Relaxed surfaces of WMg3O6 (R-3)

Miller indices refer to the conventional cell with roughly a = 8.6 Å, c = 10.3 Å. A slab's termination, or an adsorbate's site, needn't be the most stable one. Unless it was free, the lattice is the bulk crystal's, which may come from another functional.

A (11-20) slab (18 Mg, 36 O and 6 W atoms), relaxed in r2SCAN with the first 22 atoms held:
60
Lattice="6.0183 0 0 -0.3071 8.3963 0 0 0 27.5845" pbc="T T F"
O 0.368 5.245 11.595
O 3.442 0.966 11.68
Mg 1.446 1.565 12.248
Mg 4.418 2.633 12.224
O 2.423 3.232 12.792
O 5.19 7.35 12.876
Mg 3.122 7.609 13.046
O 2.374 5.786 13.431
O 5.651 1.651 13.497
Mg 0.173 5.521 13.593
O 1.801 0.176 13.77
O 4.663 4.229 13.752
W 0 0 14.391
W 2.856 4.198 14.391
O 1.049 4.167 15.029
O 3.91 8.22 15.011
Mg 5.539 2.875 15.189
O 0.061 6.745 15.284
O 3.338 2.61 15.35
Mg 2.589 0.787 15.736
O 0.521 1.047 15.905
O 3.288 5.164 15.989
O 3.145 5.008 7.56
Mg 1.461 5.644 8.206
Mg 4.022 6.545 8.282
O 5.405 3.022 8.64
O 2.183 7.396 8.56
Mg 3.326 3.447 8.714
O 2.483 1.648 9.108
O 5.65 5.802 9.062
O 4.813 0.008 9.298
Mg 0.297 1.319 9.398
O 1.679 4.253 9.643
W 2.991 0.094 10.006
W -0.145 4.114 10.094
O 4.092 4.088 10.716
O 0.889 8.381 10.714
Mg 5.408 7.03 10.899
O 3.247 6.839 10.977
O 0.161 2.501 11.053
Mg 2.441 5.032 11.453
Mg 4.349 6.708 16.428
Mg 1.163 5.641 16.594
O 2.363 7.355 17.07
O 5.341 3.218 17.251
Mg 3.287 3.452 17.415
O 2.546 1.576 17.79
O 5.514 5.954 17.788
Mg 0.346 1.498 17.977
O 1.65 4.446 18.075
O 4.798 0.302 18.341
W 2.655 8.296 18.579
W 5.801 4.191 18.924
O 4.018 4.204 19.377
Mg 5.41 7.109 19.395
O 1.006 8.296 19.35
O 0.351 2.673 19.635
Mg 2.398 5.261 19.728
O 3.331 7.007 19.785
O 0.424 5.445 20.176

A (01-12) slab (18 Mg, 36 O and 6 W atoms), relaxed in r2SCAN:
60
Lattice="6.0183 0 0 0 8.619 0 0 0 26.4388" pbc="T T F"
O 5.688 3.131 7.455
O 3.028 7.525 7.517
Mg 4.03 2.184 7.838
O 4.998 5.769 7.924
O 2.182 1.552 7.97
Mg 4.995 7.66 8.04
Mg 3.06 5.672 8.52
O 3.676 3.754 8.938
W 5.612 4.275 8.851
O 0.666 7.932 8.937
W 2.387 8.605 8.915
O 4.381 0.635 8.974
O 1.328 4.939 9.046
Mg 2.088 2.96 9.876
O 2.958 7.054 10.022
O 0.071 2.835 10.107
Mg 5.804 0.868 10.384
O 2.057 0.942 10.55
O 5.219 5.22 10.605
Mg 0.929 6.404 10.629
O 5.766 7.757 11.547
O 2.853 3.318 11.649
Mg 3.968 6.459 11.641
Mg 5.109 3.564 11.842
O 4.869 1.526 12.189
O 1.956 5.887 12.235
Mg 2.806 1.332 12.408
O 3.607 7.99 13.053
W 5.404 0 13.219
O 0.585 3.67 13.216
W 2.395 4.31 13.219
O 4.205 4.949 13.223
O 1.183 0.629 13.386
Mg 1.984 7.287 14.031
O 2.834 2.732 14.203
O 5.939 7.093 14.25
Mg 5.7 5.055 14.597
Mg 0.822 2.161 14.798
O 1.937 5.301 14.789
O 5.042 0.862 14.892
Mg 3.861 2.215 15.81
O 5.589 3.399 15.833
O 2.733 7.677 15.889
Mg 5.004 7.751 16.055
O 4.719 5.784 16.332
O 1.832 1.565 16.417
Mg 2.702 5.659 16.563
O 3.462 3.68 17.393
W 2.403 0.014 17.524
O 4.124 0.687 17.501
O 1.114 4.865 17.501
O 0.409 7.984 17.465
W 5.196 4.344 17.588
Mg 1.73 2.947 17.918
Mg 5.814 0.959 18.399
O 5.81 2.85 18.514
O 2.608 7.067 18.469
Mg 0.76 6.435 18.6
O 1.762 1.094 18.922
O 5.121 5.488 18.984

A (11-20) slab (18 Mg, 36 O and 6 W atoms), relaxed in r2SCAN with the first 22 atoms held:
60
Lattice="6.0183 0 0 -0.3071 8.3963 0 0 0 27.6452" pbc="T T F"
Mg 1.293 5.763 11.68
Mg 4.265 6.831 11.656
O 2.269 7.431 12.224
O 5.343 3.152 12.308
Mg 3.275 3.411 12.478
O 2.527 1.588 12.863
O 5.497 5.849 12.929
Mg 0.326 1.323 13.024
O 4.816 0.031 13.184
O 1.648 4.374 13.202
W 3.009 0 13.823
W -0.154 4.198 13.823
O 4.064 4.022 14.443
O 0.895 8.365 14.461
Mg 5.385 7.073 14.621
O 0.214 2.547 14.716
O 3.184 6.808 14.782
Mg 2.436 4.986 15.168
O 0.368 5.245 15.337
O 3.442 0.966 15.421
Mg 1.446 1.565 15.989
Mg 4.418 2.633 15.966
Mg 1.358 1.797 7.835
O 2.491 3.214 7.847
O 5.079 7.302 8.089
O 2.154 5.766 8.448
O 5.646 1.655 8.607
Mg 3.09 7.393 8.563
O 1.822 0.185 8.765
O 4.631 4.486 8.909
Mg 0.203 5.585 8.858
W 2.874 4.21 9.35
W 5.956 0.016 9.499
O 1.029 4.147 10.099
O 3.885 8.263 10.201
Mg 5.474 2.939 10.287
O 3.342 2.658 10.434
O 0.118 6.83 10.444
Mg 2.574 0.869 10.912
O 0.523 1.062 10.998
O 3.219 5.232 11.034
O 2.492 3.165 16.612
O 5.188 7.334 16.647
Mg 3.137 7.527 16.733
O 5.594 1.566 17.201
O 2.37 5.738 17.211
O 1.826 0.133 17.444
Mg 0.237 5.457 17.358
O 4.682 4.25 17.546
W -0.245 8.381 18.147
W 2.838 4.187 18.295
O 1.08 3.911 18.736
Mg 5.508 2.811 18.787
O 3.889 8.211 18.88
O 0.066 6.741 19.038
Mg 2.621 1.004 19.082
O 3.557 2.63 19.197
O 0.632 1.094 19.556
O 3.22 5.182 19.798
Mg 4.353 6.599 19.81

A (12-32) slab (30 Mg, 60 O and 10 W atoms), relaxed in r2SCAN:
100
Lattice="8.4019 0 0 -0.2199 10.51 0 0 0 28.2774" pbc="T T F"
O 3.885 2.253 7.363
Mg 3.484 0.411 7.964
O 2.71 8.972 8.006
O 7.773 1.973 8.455
O 4.909 4.572 8.589
Mg 6.674 3.494 8.732
O 4.865 9.992 8.746
W 3.8 3.159 8.918
O 2.095 3.918 8.88
Mg 6.585 0.656 9.187
O 5.418 7.449 9.289
W 3.892 8.452 9.267
O 2.679 1.383 9.468
Mg 0.919 2.342 9.462
O 5.334 2.205 9.609
Mg 1.373 5.539 9.669
O 2.902 6.832 9.706
O 7.878 4.626 9.761
O 7.65 9.666 9.921
Mg 7.061 7.714 10.417
Mg 4.516 5.721 10.481
O 3.856 3.809 10.925
O 0.36 6.737 10.937
O 3.504 9.122 10.947
Mg 2.437 0.333 11.086
O 0.594 1.379 11.265
O 6.35 0.716 11.527
O 6.234 6.107 11.462
Mg 5.197 2.418 11.604
W 7.805 5.013 11.642
Mg 1.98 7.652 11.69
W 7.748 10.302 11.658
O 1.106 4.323 11.855
O 1.049 9.43 11.991
O 6.922 3.457 12.112
O 6.697 8.752 12.158
O 3.782 0.936 12.327
O 3.472 6.261 12.299
Mg 4.893 9.861 12.471
Mg 2.918 4.191 12.67
Mg 0.224 2.354 13.054
Mg 6.438 7.231 13.419
O 7.789 5.621 13.461
O 8.118 0.31 13.556
O 4.619 3.094 13.573
O 4.514 8.384 13.739
O 2.065 2.544 13.792
O 1.855 7.663 13.851
W 3.651 1.536 14.139
W 3.541 6.791 14.139
Mg 0.872 9.42 14.111
Mg 6.21 4.162 14.166
O 5.227 5.918 14.426
O 5.237 0.528 14.485
O 2.568 5.197 14.538
O 7.586 2.762 14.722
O 2.463 10.488 14.705
O 7.695 7.961 14.817
Mg 0.644 6.351 14.858
Mg 7.078 0.717 15.223
Mg 4.164 9.391 15.607
Mg 2.189 3.72 15.807
O 3.521 2.135 15.95
O 3.61 7.32 15.978
O 0.385 4.83 16.119
O 0.16 10.125 16.165
O 6.033 4.151 16.286
O 5.976 9.259 16.422
W 7.736 3.28 16.619
Mg 5.103 5.929 16.587
W 7.679 8.568 16.635
Mg 2.105 0.654 16.674
O 0.952 2.355 16.751
O 0.848 7.474 16.815
O 6.709 1.693 17.013
Mg 4.865 2.739 17.191
O 3.578 4.459 17.331
O 6.722 6.845 17.34
O 3.226 9.773 17.353
Mg 2.566 7.861 17.796
Mg 0.021 5.867 17.86
O 7.834 3.916 18.356
O 7.606 8.956 18.517
O 4.18 6.749 18.571
Mg 5.709 8.043 18.609
O 1.969 0.866 18.669
Mg 6.383 0.729 18.816
O 4.623 1.688 18.81
W 3.19 5.13 19.01
O 1.664 6.132 18.989
Mg 0.717 2.415 19.09
O 4.987 9.664 19.398
W 3.282 10.423 19.359
O 2.217 3.589 19.532
Mg 0.408 10.087 19.546
O 2.173 9.01 19.689
O 7.931 1.098 19.823
Mg 3.818 2.66 20.313
O 4.373 4.609 20.271
O 3.418 0.819 20.914

A (21-34) slab (36 Mg, 72 O and 12 W atoms), relaxed in r2SCAN:
120
Lattice="6.0183 0 0 0.3071 19.1742 0 0 0 25.0922" pbc="T T F"
O 2.94 1.47 6.669
O 0.381 8.144 7.265
O 4.027 9.365 7.432
Mg 4.431 2.573 7.509
Mg 0.445 6.085 7.546
O 5.461 11.482 7.498
O 2.321 6.291 7.589
O 4.014 17.687 7.638
O 1.517 18.561 7.636
O 5.948 3.992 7.731
O 5.867 15.331 7.737
O 3.396 13.203 7.813
W 2.927 0.096 7.856
Mg 2.468 8.208 7.896
W 5.78 9.741 7.961
Mg 3.314 11.236 7.959
Mg 5.598 13.493 8.11
Mg 1.223 16.584 8.071
O 1.617 10.189 8.288
O 4.604 0.875 8.448
Mg 4.575 16.204 8.879
O 2.609 15.513 9.072
O 3.867 3.623 9.167
Mg 3.126 5.613 9.163
O 5.245 5.997 9.234
Mg 0.185 0.227 9.3
O 1.102 13.043 9.388
W 2.907 13.729 9.521
O 2.26 0.58 9.593
W 5.752 4.111 9.617
O 5.488 9.565 9.743
O 6.261 17.349 9.7
O 3.113 7.717 9.807
O 3.326 11.733 9.931
O 0.29 2.352 9.973
Mg 2.356 2.632 10.027
O 1.505 4.663 10.042
O 4.67 14.136 10
Mg 1.408 11.135 10.237
Mg 5.178 7.641 10.342
O 4.056 17.021 11.148
Mg 6.235 13.783 11.208
O 5.127 0.137 11.276
Mg 4.282 10.613 11.255
O 0.806 7.306 11.357
O 2.364 13.96 11.423
Mg 3.32 19.081 11.409
O 5.275 4.282 11.451
O 2.217 9.791 11.473
W 5.845 17.467 11.532
O 3.215 2.004 11.625
W 2.592 7.952 11.621
O 6.066 11.708 11.627
Mg 5.291 2.06 11.838
O 0.375 15.7 11.925
Mg 2.459 16.001 11.92
Mg 1.141 5.343 12.044
O 3.128 6.19 12.009
O 4.423 8.517 12.018
O 1.682 17.985 11.977
Mg 4.11 4.837 13.048
O 0.828 1.663 13.074
O 2.123 3.99 13.084
O 3.876 11.369 13.115
Mg 3.099 13.353 13.172
O 5.182 13.654 13.167
Mg 5.978 8.12 13.254
W 2.658 2.228 13.471
O 2.036 8.176 13.468
O 5.509 17.646 13.466
O 3.034 0.389 13.619
O 5.994 5.898 13.641
W 5.731 11.888 13.56
O 4.445 2.875 13.735
Mg 2.238 10.273 13.683
O 3.194 15.394 13.669
O 6.142 10.043 13.816
Mg 1.275 18.741 13.837
O 1.502 12.333 13.945
Mg 5.341 15.571 13.884
Mg 0.073 2.539 14.75
Mg 4.149 18.219 14.855
O 3.745 5.518 15.05
Mg 2.894 7.549 15.065
O 4.96 7.828 15.12
O 0.887 15.219 15.092
O 2.232 17.621 15.161
O 5.781 0.616 15.349
O 2.138 2.463 15.285
O 5.315 12.005 15.392
W 5.517 6.069 15.476
O 2.991 9.6 15.499
W 2.651 15.625 15.571
O 4.456 16.311 15.704
Mg 5.066 9.953 15.793
O 6.024 4.183 15.859
Mg 2.125 4.567 15.929
O 1.384 6.557 15.925
O 2.949 13.842 16.02
Mg 0.983 13.15 16.213
O 0.647 9.306 16.644
O 3.941 19.166 16.804
Mg 4.335 12.77 17.021
Mg 5.978 15.861 16.982
W 5.489 0.439 17.131
Mg 2.243 18.118 17.133
Mg 2.783 1.972 17.196
W 2.324 10.085 17.236
O 2.162 16.152 17.279
O 5.321 6.188 17.361
O 5.709 14.023 17.356
O 2.93 3.889 17.503
Mg 4.806 4.095 17.546
O 4.041 10.794 17.457
O 1.544 11.667 17.455
Mg 0.82 7.607 17.583
O 6.115 17.872 17.594
O 1.223 0.815 17.66
O 4.869 2.036 17.827
O 2.31 8.71 18.423
